Relaxed structures from a DFT study of HN(CH3)2 adsorbed on Co(0001)

They can include metastable forms and reference structures, such as a clean host or a free molecule. Learned potentials proposed many of the starting structures, and made any amorphous part.

A slab (C2Co64H7N, net moment 103.8 μB), relaxed in rev-vdW-DF2 with the first 32 atoms held:
74
Lattice="9.913 0 0 -4.9565 8.5849 0 0 0 22.5" pbc="T T F"
Co 0 1.431 6
Co 2.478 1.431 6
Co 4.957 1.431 6
Co 7.435 1.431 6
Co -1.239 3.577 6
Co 1.239 3.577 6
Co 3.717 3.577 6
Co 6.196 3.577 6
Co -2.478 5.723 6
Co 0 5.723 6
Co 2.478 5.723 6
Co 4.957 5.723 6
Co -3.717 7.87 6
Co -1.239 7.87 6
Co 1.239 7.87 6
Co 3.717 7.87 6
Co 1.239 0.715 8.001
Co 3.717 0.715 8.001
Co 6.196 0.715 8.001
Co 8.674 0.715 8.001
Co 0 2.862 8.001
Co 2.478 2.862 8.001
Co 4.957 2.862 8.001
Co 7.435 2.862 8.001
Co -1.239 5.008 8.001
Co 1.239 5.008 8.001
Co 3.717 5.008 8.001
Co 6.196 5.008 8.001
Co -2.478 7.154 8.001
Co 0 7.154 8.001
Co 2.478 7.154 8.001
Co 4.957 7.154 8.001
Co 0.01 1.428 10.033
Co 2.489 1.429 10.035
Co -1.228 3.57 10.034
Co 1.249 3.572 10.042
Co 3.725 3.569 10.036
Co 6.205 3.574 10.034
Co -2.469 5.718 10.04
Co 0.012 5.716 10.034
Co 2.485 5.715 10.034
Co 4.966 5.718 10.041
Co -3.708 7.863 10.039
Co -1.232 7.863 10.031
Co 3.73 7.862 10.03
Co 4.986 1.415 10.064
Co 7.425 1.414 10.062
Co 1.249 7.887 10.061
Co 1.246 0.711 11.981
Co 3.705 0.707 11.961
Co 8.699 0.706 11.96
Co 0.008 2.859 11.979
Co 2.484 2.858 11.982
Co 4.957 2.876 11.965
Co 7.446 2.874 11.963
Co -1.231 5.003 11.984
Co 1.245 5.005 11.986
Co 3.723 5.004 11.984
Co 6.203 5.007 11.985
Co -2.474 7.148 11.983
Co -0.002 7.131 11.959
Co 2.495 7.13 11.96
Co 4.965 7.148 11.985
Co 6.201 0.716 12.158
N 6.205 0.604 14.279
H 1.248 8.165 14.376
H 4.099 0.637 14.523
H 8.31 0.639 14.519
H 4.918 2.204 14.779
H 7.49 2.204 14.78
C 4.992 1.12 14.95
C 7.419 1.119 14.948
H 5.029 0.924 16.037
H 7.384 0.92 16.035

A slab (C2Co64H7N, net moment 103.8 μB), relaxed in rev-vdW-DF2 with the first 32 atoms held:
74
Lattice="9.913 0 0 -4.9565 8.5849 0 0 0 22.5" pbc="T T F"
Co 0 1.431 6
Co 2.478 1.431 6
Co 4.957 1.431 6
Co 7.435 1.431 6
Co -1.239 3.577 6
Co 1.239 3.577 6
Co 3.717 3.577 6
Co 6.196 3.577 6
Co -2.478 5.723 6
Co 0 5.723 6
Co 2.478 5.723 6
Co 4.957 5.723 6
Co -3.717 7.87 6
Co -1.239 7.87 6
Co 1.239 7.87 6
Co 3.717 7.87 6
Co 1.239 0.715 8.001
Co 3.717 0.715 8.001
Co 6.196 0.715 8.001
Co 8.674 0.715 8.001
Co 0 2.862 8.001
Co 2.478 2.862 8.001
Co 4.957 2.862 8.001
Co 7.435 2.862 8.001
Co -1.239 5.008 8.001
Co 1.239 5.008 8.001
Co 3.717 5.008 8.001
Co 6.196 5.008 8.001
Co -2.478 7.154 8.001
Co 0 7.154 8.001
Co 2.478 7.154 8.001
Co 4.957 7.154 8.001
Co 4.966 1.429 10.034
Co 7.445 1.43 10.036
Co -1.233 3.569 10.036
Co 1.248 3.575 10.03
Co 3.729 3.571 10.034
Co 6.205 3.572 10.043
Co -2.472 5.716 10.035
Co 0.01 5.718 10.04
Co 2.487 5.718 10.039
Co 4.968 5.717 10.036
Co -1.228 7.862 10.031
Co 1.248 7.864 10.038
Co 3.725 7.863 10.032
Co 0.029 1.414 10.064
Co 2.468 1.414 10.061
Co -3.707 7.886 10.061
Co 3.743 0.713 11.96
Co 6.202 0.712 11.981
Co 8.661 0.714 11.962
Co -0.002 2.879 11.961
Co 2.492 2.877 11.959
Co 4.963 2.86 11.983
Co 7.442 2.859 11.986
Co -1.233 5.004 11.984
Co 1.246 5.005 11.986
Co 3.724 5.003 11.985
Co 6.202 5.003 11.985
Co -2.462 7.133 11.963
Co 0.01 7.148 11.98
Co 2.482 7.148 11.978
Co 4.955 7.135 11.963
Co 1.245 0.708 12.155
N 1.248 0.816 14.277
H 1.246 1.84 14.375
H 3.354 0.788 14.519
H 9.056 0.776 14.523
H -2.416 7.804 14.775
H 4.923 7.798 14.78
C 0.037 0.297 14.949
C 2.464 0.303 14.946
H 0.076 0.494 16.036
H 2.426 0.498 16.033

A slab (C2Co64H7N, net moment 103.8 μB), relaxed in rev-vdW-DF2 with the first 32 atoms held:
74
Lattice="9.913 0 0 -4.9565 8.5849 0 0 0 22.5" pbc="T T F"
Co 0 1.431 6
Co 2.478 1.431 6
Co 4.957 1.431 6
Co 7.435 1.431 6
Co -1.239 3.577 6
Co 1.239 3.577 6
Co 3.717 3.577 6
Co 6.196 3.577 6
Co -2.478 5.723 6
Co 0 5.723 6
Co 2.478 5.723 6
Co 4.957 5.723 6
Co -3.717 7.87 6
Co -1.239 7.87 6
Co 1.239 7.87 6
Co 3.717 7.87 6
Co 1.239 0.715 8.001
Co 3.717 0.715 8.001
Co 6.196 0.715 8.001
Co 8.674 0.715 8.001
Co 0 2.862 8.001
Co 2.478 2.862 8.001
Co 4.957 2.862 8.001
Co 7.435 2.862 8.001
Co -1.239 5.008 8.001
Co 1.239 5.008 8.001
Co 3.717 5.008 8.001
Co 6.196 5.008 8.001
Co -2.478 7.154 8.001
Co 0 7.154 8.001
Co 2.478 7.154 8.001
Co 4.957 7.154 8.001
Co 0.012 1.424 10.035
Co 2.488 1.425 10.043
Co 4.963 1.423 10.037
Co 7.443 1.427 10.032
Co -1.229 3.571 10.037
Co 1.251 3.57 10.035
Co 3.725 3.569 10.034
Co 6.205 3.572 10.04
Co -2.469 5.718 10.04
Co 0.007 5.718 10.031
Co 4.969 5.716 10.03
Co -3.707 7.867 10.034
Co -1.229 7.868 10.037
Co 2.489 5.741 10.061
Co 1.267 7.853 10.064
Co 3.707 7.852 10.061
Co 1.247 0.711 11.983
Co 3.723 0.712 11.988
Co 6.192 0.728 11.965
Co 8.691 0.725 11.96
Co 0.007 2.857 11.981
Co 2.486 2.857 11.983
Co 4.962 2.858 11.985
Co 7.441 2.861 11.979
Co -1.236 5.002 11.978
Co 1.239 4.988 11.96
Co 3.738 4.986 11.959
Co 6.203 5.003 11.988
Co 4.986 7.147 11.959
Co -2.472 7.151 11.985
Co -0.013 7.151 11.965
Co 2.48 7.153 12.154
N 2.581 7.093 14.275
H 3.463 6.573 14.369
H 8.58 0.337 14.522
H 1.486 5.294 14.522
H 6.815 0.429 14.779
H 0.55 6.793 14.778
C 1.522 6.308 14.948
C 2.754 8.399 14.948
H 1.711 6.243 16.035
H 2.904 8.264 16.035
